Relaxed structures: bilayer ZrTe

The layers stand free in vacuum.

One layer alone (2 Te and 2 Zr atoms), relaxed in r2SCAN+rVV10:
4
Lattice="3.7769 0 0 0 3.7769 0 0 0 25.92" pbc="T T F"
Te 1.888 0 14.395
Zr 0 1.888 15.663
Zr 1.888 0 17.431
Te 0 1.888 18.699
